Relaxed surfaces of Bi4O4I3Cl (Amm2)

Miller indices refer to the conventional cell with roughly a = 4.0 Å, b = 8.0 Å, c = 19.9 Å. A slab's termination, or an adsorbate's site, needn't be the most stable one. Unless it was free, the lattice is the bulk crystal's, which may come from another functional.

A (001) slab (8 Bi, 2 Cl, 6 I and 8 O atoms), relaxed in r2SCAN+rVV10 with the first 8 atoms held:
24
Lattice="3.9627 0 0 0 7.9043 0 0 0 29.5916" pbc="T T F"
Bi 1.981 2.001 11.544
Bi 1.981 5.904 11.544
Cl 0 3.952 12.918
I 0 0 13.357
I 1.981 2.009 16.235
I 1.981 5.895 16.235
Bi 0 0 18.075
Bi 0 3.952 18.101
I 1.981 1.969 7.218
I 1.981 5.935 7.218
Bi 0 0 9.096
Bi 0 3.952 9.07
O 1.981 0 10.341
O 0 1.976 10.314
O 1.981 3.952 10.284
O 0 5.929 10.314
O 1.981 0 19.282
O 0 1.975 19.319
O 0 5.929 19.319
O 1.981 3.952 19.355
Bi 1.981 1.956 20.549
Bi 1.981 5.948 20.549
Cl 0 0 21.889
I 0 3.952 22.418

A (015) slab (16 Bi, 4 Cl, 12 I and 16 O atoms), relaxed in r2SCAN+rVV10 with the first 30 atoms held:
48
Lattice="3.9627 0 0 0 21.7158 0 0 0 31.9136" pbc="T T F"
I 1.981 9.496 12.119
O 1.981 2.867 12.449
Bi 1.981 0.566 12.791
Bi 0 6.953 13.012
O 0 4.645 13.299
I 0 19.71 13.611
I 1.981 13.152 13.785
O 1.981 6.434 14.152
Bi 1.981 4.118 14.409
Bi 0 10.56 14.627
Cl 0 1.772 14.851
O 0 8.251 14.943
I 1.981 16.688 15.397
O 1.981 10.06 15.726
Bi 1.981 7.759 16.068
Bi 0 14.146 16.29
O 0 11.837 16.577
I 0 5.187 16.889
I 1.981 20.344 17.063
O 1.981 13.627 17.429
Bi 1.981 11.311 17.687
Bi 0 17.753 17.905
Cl 0 8.965 18.128
O 0 15.444 18.221
I 1.981 2.165 18.675
O 1.981 17.252 19.004
Bi 1.981 14.952 19.346
Bi 0 21.339 19.567
O 0 19.03 19.855
I 0 12.379 20.166
I 1.981 20.085 7.48
I 1.981 2.272 8.83
Bi 0 21.332 9.525
O 0 19.187 10.192
I 1.981 5.94 10.506
O 1.981 20.957 10.907
Bi 1.981 18.864 11.163
Bi 0 3.299 11.329
O 0 1.053 11.699
O 1.981 20.81 20.659
Bi 1.981 18.556 20.98
Bi 0 3.003 21.182
Cl 0 16.132 21.35
O 0 0.924 21.451
O 1.981 2.67 22.156
Bi 1.981 0.532 22.814
I 0 19.53 23.468
Cl 0 1.59 24.468
